Relaxed structures from a DFT study of these cases:
- a 2-atom Mo cluster on Ru(0001)
- a single Mo adatom on Ru(0001)
- a 3-atom Mo cluster on Ru(0001)
- a 4-atom Mo cluster on Ru(0001)
- a 5-atom Mo cluster on Ru(0001)
- a 6-atom Mo cluster on Ru(0001)

They can include metastable forms and reference structures, such as a clean host or a free molecule. Learned potentials proposed many of the starting structures, and made any amorphous part.

A slab (MoRu64), relaxed in r2SCAN+rVV10 with the first 32 atoms held:
65
Lattice="10.7864 0 0 5.3932 9.3413 0 0 0 24.9" pbc="T T F"
Ru 0 0 2
Ru 2.697 0 2
Ru 5.393 0 2
Ru 8.09 0 2
Ru 1.348 2.335 2
Ru 4.045 2.335 2
Ru 6.742 2.335 2
Ru 9.438 2.335 2
Ru 2.697 4.671 2
Ru 5.393 4.671 2
Ru 8.09 4.671 2
Ru 10.786 4.671 2
Ru 4.045 7.006 2
Ru 6.742 7.006 2
Ru 9.438 7.006 2
Ru 12.135 7.006 2
Ru 2.697 1.557 4.127
Ru 5.393 1.557 4.127
Ru 8.09 1.557 4.127
Ru 10.786 1.557 4.127
Ru 4.045 3.892 4.127
Ru 6.742 3.892 4.127
Ru 9.438 3.892 4.127
Ru 12.135 3.892 4.127
Ru 5.393 6.228 4.127
Ru 8.09 6.228 4.127
Ru 10.786 6.228 4.127
Ru 13.483 6.228 4.127
Ru 6.742 8.563 4.127
Ru 9.438 8.563 4.127
Ru 12.135 8.563 4.127
Ru 14.831 8.563 4.127
Ru 1.35 2.337 6.246
Ru 6.745 2.337 6.246
Ru 9.44 2.335 6.245
Ru 2.706 4.671 6.236
Ru 5.387 4.671 6.236
Ru 8.091 4.673 6.245
Ru 10.789 4.673 6.245
Ru 4.046 7.007 6.228
Ru 6.74 7.014 6.236
Ru 9.44 7.007 6.246
Ru 12.14 7.014 6.236
Ru 5.399 9.337 6.236
Ru 13.48 9.336 6.236
Ru 2.707 0.006 6.259
Ru 5.388 0.006 6.259
Ru 4.047 2.328 6.259
Ru 2.69 1.564 8.306
Ru 5.404 1.563 8.306
Ru 8.095 1.556 8.31
Ru 10.785 1.556 8.31
Ru 4.046 3.881 8.32
Ru 6.743 3.898 8.309
Ru 9.439 3.893 8.297
Ru 12.136 3.897 8.309
Ru 8.088 6.227 8.31
Ru 10.792 6.227 8.309
Ru 6.754 8.57 8.32
Ru 9.44 8.554 8.306
Ru 12.125 8.57 8.32
Ru 5.49 6.174 8.394
Ru 13.389 6.173 8.393
Ru 14.834 8.674 8.394
Mo 4.05 7.009 10.028

A slab (MoRu64), relaxed in RPBE with the first 32 atoms held:
65
Lattice="10.9376 0 0 5.4688 9.4723 0 0 0 25.2491" pbc="T T F"
Ru 0 0 2.028
Ru 2.735 0 2.028
Ru 5.469 0 2.028
Ru 8.203 0 2.028
Ru 1.367 2.368 2.028
Ru 4.102 2.368 2.028
Ru 6.837 2.368 2.028
Ru 9.57 2.368 2.028
Ru 2.735 4.737 2.028
Ru 5.469 4.737 2.028
Ru 8.203 4.737 2.028
Ru 10.937 4.737 2.028
Ru 4.102 7.104 2.028
Ru 6.836 7.104 2.028
Ru 9.57 7.104 2.028
Ru 12.305 7.104 2.028
Ru 2.735 1.579 4.185
Ru 5.469 1.579 4.185
Ru 8.203 1.579 4.185
Ru 10.937 1.579 4.185
Ru 4.102 3.947 4.185
Ru 6.836 3.947 4.185
Ru 9.57 3.947 4.185
Ru 12.305 3.947 4.185
Ru 5.469 6.315 4.185
Ru 8.203 6.315 4.185
Ru 10.937 6.315 4.185
Ru 13.672 6.315 4.185
Ru 6.837 8.683 4.185
Ru 9.57 8.683 4.185
Ru 12.305 8.683 4.185
Ru 15.039 8.683 4.185
Ru 2.742 0.005 6.346
Ru 5.46 0.004 6.346
Ru 4.101 2.358 6.346
Ru 6.836 2.368 6.333
Ru 9.57 2.365 6.331
Ru 12.303 2.368 6.333
Ru 2.742 4.736 6.323
Ru 5.461 4.736 6.322
Ru 8.201 4.737 6.331
Ru 10.939 4.737 6.331
Ru 4.101 7.104 6.31
Ru 6.832 7.111 6.323
Ru 9.57 7.103 6.333
Ru 12.308 7.111 6.323
Ru 5.472 9.465 6.323
Ru 13.667 9.466 6.323
Ru 2.724 1.584 8.419
Ru 5.478 1.584 8.419
Ru 8.208 1.576 8.422
Ru 10.932 1.576 8.422
Ru 4.101 3.932 8.433
Ru 9.57 3.947 8.408
Ru 6.836 3.952 8.422
Ru 12.304 3.952 8.422
Ru 8.198 6.312 8.422
Ru 10.942 6.312 8.422
Ru 6.848 8.69 8.433
Ru 9.57 8.672 8.419
Ru 12.291 8.69 8.433
Ru 5.563 6.26 8.513
Ru 13.577 6.26 8.512
Ru 15.039 8.792 8.513
Mo 4.102 7.104 10.164

A slab (MoRu64), relaxed in PBEsol with the first 32 atoms held:
65
Lattice="10.7644 0 0 5.3822 9.3222 0 0 0 24.8492" pbc="T T F"
Ru 0 0 1.996
Ru 2.692 0 1.996
Ru 5.382 0 1.996
Ru 8.073 0 1.996
Ru 1.345 2.33 1.996
Ru 4.037 2.33 1.996
Ru 6.728 2.33 1.996
Ru 9.419 2.33 1.996
Ru 2.692 4.662 1.996
Ru 5.382 4.662 1.996
Ru 8.073 4.662 1.996
Ru 10.764 4.662 1.996
Ru 4.037 6.992 1.996
Ru 6.728 6.992 1.996
Ru 9.419 6.992 1.996
Ru 12.11 6.992 1.996
Ru 2.692 1.554 4.119
Ru 5.382 1.554 4.119
Ru 8.073 1.554 4.119
Ru 10.764 1.554 4.119
Ru 4.037 3.884 4.119
Ru 6.728 3.884 4.119
Ru 9.419 3.884 4.119
Ru 12.11 3.884 4.119
Ru 5.382 6.215 4.119
Ru 8.073 6.215 4.119
Ru 10.764 6.215 4.119
Ru 13.456 6.215 4.119
Ru 6.728 8.546 4.119
Ru 9.419 8.546 4.119
Ru 12.11 8.546 4.119
Ru 14.801 8.546 4.119
Ru 2.697 0.004 6.247
Ru 5.375 0.004 6.247
Ru 4.036 2.323 6.247
Ru 6.728 2.331 6.234
Ru 9.418 2.328 6.232
Ru 12.108 2.331 6.234
Ru 2.698 4.66 6.225
Ru 5.374 4.66 6.224
Ru 8.071 4.662 6.232
Ru 10.766 4.662 6.231
Ru 4.036 6.991 6.216
Ru 6.724 6.998 6.224
Ru 9.418 6.99 6.234
Ru 12.112 6.999 6.225
Ru 5.386 9.316 6.224
Ru 13.45 9.316 6.224
Ru 2.682 1.558 8.291
Ru 5.39 1.558 8.291
Ru 8.076 1.553 8.295
Ru 10.761 1.553 8.295
Ru 4.036 3.872 8.307
Ru 6.728 3.887 8.295
Ru 9.418 3.884 8.282
Ru 12.109 3.887 8.295
Ru 8.07 6.212 8.295
Ru 10.766 6.213 8.295
Ru 9.418 8.536 8.291
Ru 6.737 8.551 8.307
Ru 12.099 8.551 8.307
Ru 5.475 6.161 8.373
Ru 13.362 6.161 8.372
Ru 14.801 8.652 8.373
Mo 4.038 6.993 10.011

A slab (Mo2Ru64), relaxed in r2SCAN+rVV10 with the first 32 atoms held:
66
Lattice="10.7864 0 0 5.3932 9.3413 0 0 0 24.9" pbc="T T F"
Ru 0 0 2
Ru 2.697 0 2
Ru 5.393 0 2
Ru 8.09 0 2
Ru 1.348 2.335 2
Ru 4.045 2.335 2
Ru 6.742 2.335 2
Ru 9.438 2.335 2
Ru 2.697 4.671 2
Ru 5.393 4.671 2
Ru 8.09 4.671 2
Ru 10.786 4.671 2
Ru 4.045 7.006 2
Ru 6.742 7.006 2
Ru 9.438 7.006 2
Ru 12.135 7.006 2
Ru 2.697 1.557 4.127
Ru 5.393 1.557 4.127
Ru 8.09 1.557 4.127
Ru 10.786 1.557 4.127
Ru 4.045 3.892 4.127
Ru 6.742 3.892 4.127
Ru 9.438 3.892 4.127
Ru 12.135 3.892 4.127
Ru 5.393 6.228 4.127
Ru 8.09 6.228 4.127
Ru 10.786 6.228 4.127
Ru 13.483 6.228 4.127
Ru 6.742 8.563 4.127
Ru 9.438 8.563 4.127
Ru 12.135 8.563 4.127
Ru 14.831 8.563 4.127
Ru 0.006 0.003 6.224
Ru 2.69 0.003 6.224
Ru 5.382 0.01 6.235
Ru 8.101 0.01 6.235
Ru 1.348 2.327 6.213
Ru 4.05 2.325 6.242
Ru 9.433 2.325 6.242
Ru 10.79 4.671 6.244
Ru 13.479 4.67 6.244
Ru 4.046 7.003 6.237
Ru 6.741 7.002 6.235
Ru 9.437 7.003 6.237
Ru 12.134 7.002 6.24
Ru 6.741 2.344 6.261
Ru 5.396 4.669 6.252
Ru 8.087 4.669 6.253
Ru 5.407 1.563 8.319
Ru 8.077 1.564 8.319
Ru 4.042 3.909 8.306
Ru 6.741 3.897 8.302
Ru 9.441 3.91 8.306
Ru 12.135 3.895 8.323
Ru 5.394 6.224 8.312
Ru 8.09 6.225 8.312
Ru 10.785 6.231 8.304
Ru 13.485 6.231 8.303
Ru 12.135 8.578 8.3
Ru 2.714 1.666 8.425
Ru 10.77 1.666 8.425
Ru 6.741 8.478 8.424
Ru 9.521 8.503 8.393
Ru 14.748 8.503 8.392
Mo 2.847 0.107 10.093
Mo 10.634 0.108 10.093

A slab (Mo2Ru64), relaxed in RPBE with the first 32 atoms held:
66
Lattice="10.9376 0 0 5.4688 9.4723 0 0 0 25.2491" pbc="T T F"
Ru 0 0 2.028
Ru 2.735 0 2.028
Ru 5.469 0 2.028
Ru 8.203 0 2.028
Ru 1.367 2.368 2.028
Ru 4.102 2.368 2.028
Ru 6.837 2.368 2.028
Ru 9.57 2.368 2.028
Ru 2.735 4.737 2.028
Ru 5.469 4.737 2.028
Ru 8.203 4.737 2.028
Ru 10.937 4.737 2.028
Ru 4.102 7.104 2.028
Ru 6.836 7.104 2.028
Ru 9.57 7.104 2.028
Ru 12.305 7.104 2.028
Ru 2.735 1.579 4.185
Ru 5.469 1.579 4.185
Ru 8.203 1.579 4.185
Ru 10.937 1.579 4.185
Ru 4.102 3.947 4.185
Ru 6.836 3.947 4.185
Ru 9.57 3.947 4.185
Ru 12.305 3.947 4.185
Ru 5.469 6.315 4.185
Ru 8.203 6.315 4.185
Ru 10.937 6.315 4.185
Ru 13.672 6.315 4.185
Ru 6.837 8.683 4.185
Ru 9.57 8.683 4.185
Ru 12.305 8.683 4.185
Ru 15.039 8.683 4.185
Ru 0.007 0.002 6.308
Ru 2.728 0.003 6.308
Ru 5.457 0.01 6.323
Ru 8.215 0.011 6.323
Ru 1.367 2.36 6.3
Ru 4.106 2.358 6.329
Ru 9.566 2.358 6.329
Ru 5.472 4.735 6.34
Ru 8.2 4.735 6.34
Ru 10.941 4.737 6.331
Ru 13.668 4.737 6.331
Ru 4.103 7.102 6.323
Ru 6.836 7.101 6.323
Ru 9.569 7.102 6.323
Ru 12.305 7.101 6.326
Ru 6.836 2.377 6.35
Ru 5.482 1.586 8.434
Ru 8.19 1.586 8.434
Ru 12.305 3.948 8.435
Ru 4.097 3.964 8.418
Ru 6.836 3.953 8.415
Ru 9.575 3.963 8.418
Ru 5.47 6.311 8.425
Ru 8.203 6.311 8.425
Ru 10.936 6.319 8.416
Ru 13.674 6.319 8.416
Ru 12.305 8.697 8.412
Ru 2.752 1.688 8.545
Ru 10.92 1.688 8.545
Ru 6.836 8.597 8.542
Ru 9.652 8.625 8.514
Ru 14.958 8.625 8.514
Mo 2.881 0.105 10.231
Mo 10.79 0.106 10.231

A slab (Mo2Ru64), relaxed in PBEsol with the first 32 atoms held:
66
Lattice="10.7644 0 0 5.3822 9.3222 0 0 0 24.8492" pbc="T T F"
Ru 0 0 1.996
Ru 2.692 0 1.996
Ru 5.382 0 1.996
Ru 8.073 0 1.996
Ru 1.345 2.33 1.996
Ru 4.037 2.33 1.996
Ru 6.728 2.33 1.996
Ru 9.419 2.33 1.996
Ru 2.692 4.662 1.996
Ru 5.382 4.662 1.996
Ru 8.073 4.662 1.996
Ru 10.764 4.662 1.996
Ru 4.037 6.992 1.996
Ru 6.728 6.992 1.996
Ru 9.419 6.992 1.996
Ru 12.11 6.992 1.996
Ru 2.692 1.554 4.119
Ru 5.382 1.554 4.119
Ru 8.073 1.554 4.119
Ru 10.764 1.554 4.119
Ru 4.037 3.884 4.119
Ru 6.728 3.884 4.119
Ru 9.419 3.884 4.119
Ru 12.11 3.884 4.119
Ru 5.382 6.215 4.119
Ru 8.073 6.215 4.119
Ru 10.764 6.215 4.119
Ru 13.456 6.215 4.119
Ru 6.728 8.546 4.119
Ru 9.419 8.546 4.119
Ru 12.11 8.546 4.119
Ru 14.801 8.546 4.119
Ru 0.006 0.003 6.214
Ru 2.685 0.003 6.214
Ru 5.372 0.01 6.225
Ru 8.084 0.01 6.225
Ru 1.345 2.323 6.203
Ru 4.042 2.321 6.231
Ru 9.414 2.321 6.231
Ru 5.384 4.66 6.241
Ru 8.071 4.66 6.241
Ru 10.768 4.662 6.231
Ru 13.452 4.662 6.231
Ru 4.038 6.989 6.226
Ru 6.728 6.987 6.223
Ru 9.418 6.989 6.225
Ru 12.11 6.989 6.227
Ru 6.728 2.338 6.251
Ru 5.393 1.56 8.308
Ru 8.062 1.56 8.308
Ru 4.034 3.901 8.291
Ru 6.728 3.89 8.287
Ru 9.421 3.901 8.291
Ru 12.11 3.89 8.306
Ru 5.383 6.21 8.299
Ru 8.073 6.21 8.299
Ru 10.764 6.217 8.289
Ru 13.456 6.217 8.289
Ru 12.11 8.559 8.287
Ru 2.706 1.66 8.405
Ru 10.749 1.66 8.405
Ru 6.728 8.46 8.396
Ru 9.497 8.49 8.375
Ru 14.722 8.49 8.375
Mo 2.824 0.097 10.081
Mo 10.631 0.097 10.081

A slab (Mo3Ru64), relaxed in r2SCAN+rVV10 with the first 32 atoms held:
67
Lattice="10.7864 0 0 5.3932 9.3413 0 0 0 24.9" pbc="T T F"
Ru 0 0 2
Ru 2.697 0 2
Ru 5.393 0 2
Ru 8.09 0 2
Ru 1.348 2.335 2
Ru 4.045 2.335 2
Ru 6.742 2.335 2
Ru 9.438 2.335 2
Ru 2.697 4.671 2
Ru 5.393 4.671 2
Ru 8.09 4.671 2
Ru 10.786 4.671 2
Ru 4.045 7.006 2
Ru 6.742 7.006 2
Ru 9.438 7.006 2
Ru 12.135 7.006 2
Ru 2.697 1.557 4.127
Ru 5.393 1.557 4.127
Ru 8.09 1.557 4.127
Ru 10.786 1.557 4.127
Ru 4.045 3.892 4.127
Ru 6.742 3.892 4.127
Ru 9.438 3.892 4.127
Ru 12.135 3.892 4.127
Ru 5.393 6.228 4.127
Ru 8.09 6.228 4.127
Ru 10.786 6.228 4.127
Ru 13.483 6.228 4.127
Ru 6.742 8.563 4.127
Ru 9.438 8.563 4.127
Ru 12.135 8.563 4.127
Ru 14.831 8.563 4.127
Ru 0.007 0.006 6.242
Ru 2.705 0.005 6.218
Ru 5.388 0.005 6.218
Ru 8.086 0.006 6.243
Ru 4.046 2.328 6.218
Ru 6.749 2.34 6.24
Ru 12.131 2.34 6.24
Ru 2.697 4.665 6.242
Ru 5.396 4.665 6.243
Ru 4.046 7.007 6.246
Ru 6.75 7.009 6.243
Ru 9.44 7 6.24
Ru 12.13 7.01 6.243
Ru 9.44 2.338 6.263
Ru 8.093 4.671 6.263
Ru 10.787 4.671 6.263
Ru 8.098 1.554 8.314
Ru 10.782 1.554 8.314
Ru 6.742 3.901 8.314
Ru 9.439 3.893 8.307
Ru 12.137 3.9 8.314
Ru 4.046 3.952 8.338
Ru 5.397 6.227 8.302
Ru 8.085 6.226 8.314
Ru 10.795 6.226 8.314
Ru 13.482 6.227 8.301
Ru 6.692 8.534 8.337
Ru 12.186 8.534 8.338
Ru 14.833 8.567 8.302
Ru 2.657 1.583 8.436
Ru 5.436 1.582 8.437
Ru 9.441 8.516 8.436
Mo 2.798 0.058 10.361
Mo 5.29 0.061 10.366
Mo 4.048 2.217 10.365

A slab (Mo3Ru64), relaxed in RPBE with the first 32 atoms held:
67
Lattice="10.9376 0 0 5.4688 9.4723 0 0 0 25.2491" pbc="T T F"
Ru 0 0 2.028
Ru 2.735 0 2.028
Ru 5.469 0 2.028
Ru 8.203 0 2.028
Ru 1.367 2.368 2.028
Ru 4.102 2.368 2.028
Ru 6.837 2.368 2.028
Ru 9.57 2.368 2.028
Ru 2.735 4.737 2.028
Ru 5.469 4.737 2.028
Ru 8.203 4.737 2.028
Ru 10.937 4.737 2.028
Ru 4.102 7.104 2.028
Ru 6.836 7.104 2.028
Ru 9.57 7.104 2.028
Ru 12.305 7.104 2.028
Ru 2.735 1.579 4.185
Ru 5.469 1.579 4.185
Ru 8.203 1.579 4.185
Ru 10.937 1.579 4.185
Ru 4.102 3.947 4.185
Ru 6.836 3.947 4.185
Ru 9.57 3.947 4.185
Ru 12.305 3.947 4.185
Ru 5.469 6.315 4.185
Ru 8.203 6.315 4.185
Ru 10.937 6.315 4.185
Ru 13.672 6.315 4.185
Ru 6.837 8.683 4.185
Ru 9.57 8.683 4.185
Ru 12.305 8.683 4.185
Ru 15.039 8.683 4.185
Ru 0.005 0.004 6.33
Ru 2.741 0.004 6.302
Ru 5.462 0.004 6.301
Ru 8.197 0.004 6.33
Ru 4.101 2.36 6.301
Ru 6.84 2.371 6.328
Ru 12.3 2.371 6.328
Ru 2.733 4.729 6.33
Ru 5.469 4.729 6.33
Ru 4.101 7.104 6.332
Ru 6.842 7.107 6.33
Ru 9.57 7.099 6.328
Ru 12.298 7.107 6.33
Ru 9.57 2.37 6.351
Ru 8.205 4.735 6.351
Ru 10.935 4.735 6.35
Ru 8.21 1.573 8.426
Ru 10.931 1.573 8.426
Ru 9.57 3.947 8.419
Ru 6.834 3.955 8.426
Ru 12.306 3.955 8.426
Ru 5.471 6.314 8.413
Ru 8.195 6.312 8.426
Ru 10.945 6.312 8.426
Ru 13.669 6.313 8.413
Ru 15.039 8.686 8.413
Ru 4.101 4.002 8.451
Ru 6.788 8.655 8.451
Ru 12.352 8.656 8.451
Ru 2.694 1.602 8.559
Ru 5.508 1.602 8.559
Ru 9.57 8.637 8.559
Mo 2.847 0.065 10.51
Mo 5.354 0.066 10.512
Mo 4.102 2.237 10.511

A slab (Mo3Ru64), relaxed in PBEsol with the first 32 atoms held:
67
Lattice="10.7644 0 0 5.3822 9.3222 0 0 0 24.8492" pbc="T T F"
Ru 0 0 1.996
Ru 2.692 0 1.996
Ru 5.382 0 1.996
Ru 8.073 0 1.996
Ru 1.345 2.33 1.996
Ru 4.037 2.33 1.996
Ru 6.728 2.33 1.996
Ru 9.419 2.33 1.996
Ru 2.692 4.662 1.996
Ru 5.382 4.662 1.996
Ru 8.073 4.662 1.996
Ru 10.764 4.662 1.996
Ru 4.037 6.992 1.996
Ru 6.728 6.992 1.996
Ru 9.419 6.992 1.996
Ru 12.11 6.992 1.996
Ru 2.692 1.554 4.119
Ru 5.382 1.554 4.119
Ru 8.073 1.554 4.119
Ru 10.764 1.554 4.119
Ru 4.037 3.884 4.119
Ru 6.728 3.884 4.119
Ru 9.419 3.884 4.119
Ru 12.11 3.884 4.119
Ru 5.382 6.215 4.119
Ru 8.073 6.215 4.119
Ru 10.764 6.215 4.119
Ru 13.456 6.215 4.119
Ru 6.728 8.546 4.119
Ru 9.419 8.546 4.119
Ru 12.11 8.546 4.119
Ru 14.801 8.546 4.119
Ru 0.004 0.003 6.232
Ru 2.697 0.004 6.206
Ru 5.375 0.004 6.206
Ru 8.069 0.003 6.232
Ru 4.036 2.323 6.206
Ru 6.733 2.333 6.228
Ru 12.104 2.333 6.228
Ru 2.69 4.656 6.231
Ru 5.383 4.655 6.231
Ru 4.036 6.992 6.233
Ru 6.733 6.994 6.232
Ru 9.418 6.986 6.228
Ru 12.104 6.994 6.232
Ru 9.418 2.332 6.251
Ru 8.074 4.66 6.251
Ru 10.763 4.661 6.251
Ru 8.08 1.55 8.3
Ru 10.757 1.55 8.3
Ru 4.036 3.938 8.323
Ru 6.728 3.893 8.3
Ru 9.418 3.884 8.291
Ru 12.11 3.893 8.3
Ru 5.385 6.213 8.289
Ru 8.066 6.21 8.3
Ru 10.771 6.21 8.3
Ru 13.453 6.213 8.289
Ru 6.681 8.518 8.323
Ru 12.155 8.519 8.323
Ru 14.801 8.548 8.289
Ru 2.649 1.578 8.413
Ru 5.424 1.578 8.413
Ru 9.418 8.497 8.413
Mo 2.792 0.058 10.338
Mo 5.279 0.06 10.34
Mo 4.038 2.213 10.339

A slab (Mo4Ru64), relaxed in r2SCAN+rVV10 with the first 32 atoms held:
68
Lattice="10.7864 0 0 5.3932 9.3413 0 0 0 24.9" pbc="T T F"
Ru 0 0 2
Ru 2.697 0 2
Ru 5.393 0 2
Ru 8.09 0 2
Ru 1.348 2.335 2
Ru 4.045 2.335 2
Ru 6.742 2.335 2
Ru 9.438 2.335 2
Ru 2.697 4.671 2
Ru 5.393 4.671 2
Ru 8.09 4.671 2
Ru 10.786 4.671 2
Ru 4.045 7.006 2
Ru 6.742 7.006 2
Ru 9.438 7.006 2
Ru 12.135 7.006 2
Ru 2.697 1.557 4.127
Ru 5.393 1.557 4.127
Ru 8.09 1.557 4.127
Ru 10.786 1.557 4.127
Ru 4.045 3.892 4.127
Ru 6.742 3.892 4.127
Ru 9.438 3.892 4.127
Ru 12.135 3.892 4.127
Ru 5.393 6.228 4.127
Ru 8.09 6.228 4.127
Ru 10.786 6.228 4.127
Ru 13.483 6.228 4.127
Ru 6.742 8.563 4.127
Ru 9.438 8.563 4.127
Ru 12.135 8.563 4.127
Ru 14.831 8.563 4.127
Ru 1.351 2.337 6.246
Ru 4.051 2.333 6.238
Ru 6.745 2.336 6.246
Ru 9.428 2.336 6.248
Ru 5.394 4.671 6.214
Ru 8.09 4.667 6.214
Ru 10.782 4.672 6.239
Ru 13.484 4.677 6.238
Ru 4.048 7.009 6.246
Ru 6.739 7.008 6.214
Ru 9.455 7.016 6.224
Ru 5.389 9.333 6.247
Ru 8.088 9.337 6.239
Ru 8.097 0.004 6.259
Ru 12.125 7.018 6.251
Ru 10.792 9.327 6.251
Ru 2.7 1.561 8.313
Ru 5.393 1.559 8.321
Ru 8.088 1.552 8.313
Ru 10.787 1.557 8.301
Ru 3.988 3.86 8.331
Ru 9.462 3.86 8.345
Ru 12.139 3.893 8.313
Ru 13.484 6.227 8.321
Ru 6.727 8.599 8.346
Ru 12.151 8.572 8.326
Ru 14.826 8.564 8.313
Ru 6.764 3.873 8.423
Ru 8.057 6.209 8.372
Ru 10.87 6.176 8.411
Ru 5.389 6.259 8.425
Ru 9.434 8.661 8.412
Mo 9.611 7.107 10.137
Mo 5.417 4.687 10.312
Mo 7.944 4.775 10.482
Mo 6.772 6.828 10.484

A slab (Mo4Ru64), relaxed in r2SCAN+rVV10 with the first 32 atoms held:
68
Lattice="10.7864 0 0 5.3932 9.3413 0 0 0 24.9" pbc="T T F"
Ru 0 0 2
Ru 2.697 0 2
Ru 5.393 0 2
Ru 8.09 0 2
Ru 1.348 2.335 2
Ru 4.045 2.335 2
Ru 6.742 2.335 2
Ru 9.438 2.335 2
Ru 2.697 4.671 2
Ru 5.393 4.671 2
Ru 8.09 4.671 2
Ru 10.786 4.671 2
Ru 4.045 7.006 2
Ru 6.742 7.006 2
Ru 9.438 7.006 2
Ru 12.135 7.006 2
Ru 2.697 1.557 4.127
Ru 5.393 1.557 4.127
Ru 8.09 1.557 4.127
Ru 10.786 1.557 4.127
Ru 4.045 3.892 4.127
Ru 6.742 3.892 4.127
Ru 9.438 3.892 4.127
Ru 12.135 3.892 4.127
Ru 5.393 6.228 4.127
Ru 8.09 6.228 4.127
Ru 10.786 6.228 4.127
Ru 13.483 6.228 4.127
Ru 6.742 8.563 4.127
Ru 9.438 8.563 4.127
Ru 12.135 8.563 4.127
Ru 14.831 8.563 4.127
Ru 2.703 0.015 6.228
Ru 5.408 0.008 6.228
Ru 8.078 0.009 6.229
Ru 10.783 0.015 6.228
Ru 4.042 2.339 6.25
Ru 6.743 2.321 6.229
Ru 9.444 2.339 6.25
Ru 5.386 4.661 6.228
Ru 8.101 4.661 6.229
Ru 6.743 7.007 6.238
Ru 9.453 7.004 6.228
Ru 12.136 7.002 6.25
Ru 14.819 7.005 6.228
Ru 1.35 2.333 6.259
Ru 2.701 4.673 6.258
Ru 10.786 4.673 6.258
Ru 2.69 1.544 8.322
Ru 10.797 1.544 8.322
Ru 4.054 3.907 8.322
Ru 9.431 3.908 8.322
Ru 12.136 3.893 8.294
Ru 6.742 3.983 8.314
Ru 5.388 6.224 8.288
Ru 8.098 6.224 8.289
Ru 10.772 6.229 8.322
Ru 13.5 6.229 8.322
Ru 9.362 8.519 8.314
Ru 14.91 8.519 8.314
Ru 6.742 8.573 8.288
Ru 5.332 1.594 8.478
Ru 8.155 1.594 8.479
Ru 12.136 8.492 8.477
Mo 6.744 2.438 10.293
Mo 10.699 9.291 10.291
Mo 13.573 9.292 10.293
Mo 6.744 0.781 12.002

A slab (Mo4Ru64), relaxed in RPBE with the first 32 atoms held:
68
Lattice="10.9376 0 0 5.4688 9.4723 0 0 0 25.2491" pbc="T T F"
Ru 0 0 2.028
Ru 2.735 0 2.028
Ru 5.469 0 2.028
Ru 8.203 0 2.028
Ru 1.367 2.368 2.028
Ru 4.102 2.368 2.028
Ru 6.837 2.368 2.028
Ru 9.57 2.368 2.028
Ru 2.735 4.737 2.028
Ru 5.469 4.737 2.028
Ru 8.203 4.737 2.028
Ru 10.937 4.737 2.028
Ru 4.102 7.104 2.028
Ru 6.836 7.104 2.028
Ru 9.57 7.104 2.028
Ru 12.305 7.104 2.028
Ru 2.735 1.579 4.185
Ru 5.469 1.579 4.185
Ru 8.203 1.579 4.185
Ru 10.937 1.579 4.185
Ru 4.102 3.947 4.185
Ru 6.836 3.947 4.185
Ru 9.57 3.947 4.185
Ru 12.305 3.947 4.185
Ru 5.469 6.315 4.185
Ru 8.203 6.315 4.185
Ru 10.937 6.315 4.185
Ru 13.672 6.315 4.185
Ru 6.837 8.683 4.185
Ru 9.57 8.683 4.185
Ru 12.305 8.683 4.185
Ru 15.039 8.683 4.185
Ru 8.207 0.002 6.348
Ru 1.368 2.369 6.332
Ru 4.106 2.366 6.325
Ru 6.838 2.369 6.333
Ru 9.559 2.366 6.333
Ru 5.468 4.736 6.298
Ru 8.202 4.732 6.298
Ru 10.933 4.735 6.325
Ru 13.672 4.741 6.325
Ru 4.104 7.106 6.333
Ru 6.832 7.105 6.298
Ru 9.585 7.113 6.308
Ru 12.293 7.114 6.338
Ru 8.2 9.468 6.325
Ru 10.94 9.457 6.338
Ru 16.399 9.464 6.333
Ru 2.737 1.583 8.424
Ru 5.465 1.578 8.433
Ru 8.201 1.573 8.424
Ru 10.937 1.579 8.412
Ru 4.049 3.917 8.446
Ru 12.31 3.948 8.424
Ru 13.669 6.312 8.432
Ru 12.32 8.692 8.439
Ru 15.032 8.685 8.424
Ru 6.859 3.929 8.545
Ru 9.592 3.914 8.455
Ru 5.465 6.345 8.547
Ru 8.166 6.294 8.491
Ru 11.017 6.261 8.532
Ru 6.819 8.718 8.456
Ru 9.563 8.779 8.533
Mo 9.736 7.201 10.274
Mo 5.508 4.759 10.459
Mo 8.052 4.855 10.632
Mo 6.868 6.917 10.631

A slab (Mo4Ru64), relaxed in PBEsol with the first 32 atoms held:
68
Lattice="10.7644 0 0 5.3822 9.3222 0 0 0 24.8492" pbc="T T F"
Ru 0 0 1.996
Ru 2.692 0 1.996
Ru 5.382 0 1.996
Ru 8.073 0 1.996
Ru 1.345 2.33 1.996
Ru 4.037 2.33 1.996
Ru 6.728 2.33 1.996
Ru 9.419 2.33 1.996
Ru 2.692 4.662 1.996
Ru 5.382 4.662 1.996
Ru 8.073 4.662 1.996
Ru 10.764 4.662 1.996
Ru 4.037 6.992 1.996
Ru 6.728 6.992 1.996
Ru 9.419 6.992 1.996
Ru 12.11 6.992 1.996
Ru 2.692 1.554 4.119
Ru 5.382 1.554 4.119
Ru 8.073 1.554 4.119
Ru 10.764 1.554 4.119
Ru 4.037 3.884 4.119
Ru 6.728 3.884 4.119
Ru 9.419 3.884 4.119
Ru 12.11 3.884 4.119
Ru 5.382 6.215 4.119
Ru 8.073 6.215 4.119
Ru 10.764 6.215 4.119
Ru 13.456 6.215 4.119
Ru 6.728 8.546 4.119
Ru 9.419 8.546 4.119
Ru 12.11 8.546 4.119
Ru 14.801 8.546 4.119
Ru 8.077 0.002 6.249
Ru 1.346 2.331 6.234
Ru 4.041 2.328 6.228
Ru 6.729 2.329 6.233
Ru 9.409 2.329 6.236
Ru 5.382 4.661 6.203
Ru 8.073 4.655 6.2
Ru 10.76 4.661 6.229
Ru 13.456 4.666 6.228
Ru 6.722 6.995 6.2
Ru 9.433 7 6.21
Ru 12.099 7.001 6.24
Ru 14.801 6.994 6.233
Ru 8.07 9.319 6.229
Ru 10.767 9.309 6.24
Ru 16.14 9.314 6.235
Ru 8.071 1.547 8.298
Ru 2.692 1.557 8.298
Ru 5.379 1.552 8.308
Ru 10.763 1.553 8.288
Ru 3.986 3.856 8.319
Ru 9.441 3.855 8.333
Ru 12.114 3.884 8.298
Ru 8.039 6.195 8.339
Ru 13.452 6.213 8.308
Ru 14.793 8.547 8.298
Ru 6.714 8.58 8.334
Ru 12.123 8.553 8.312
Ru 6.75 3.864 8.401
Ru 5.375 6.245 8.402
Ru 10.839 6.165 8.392
Ru 9.412 8.635 8.393
Mo 9.559 7.073 10.13
Mo 5.418 4.681 10.288
Mo 7.954 4.773 10.446
Mo 6.767 6.834 10.445
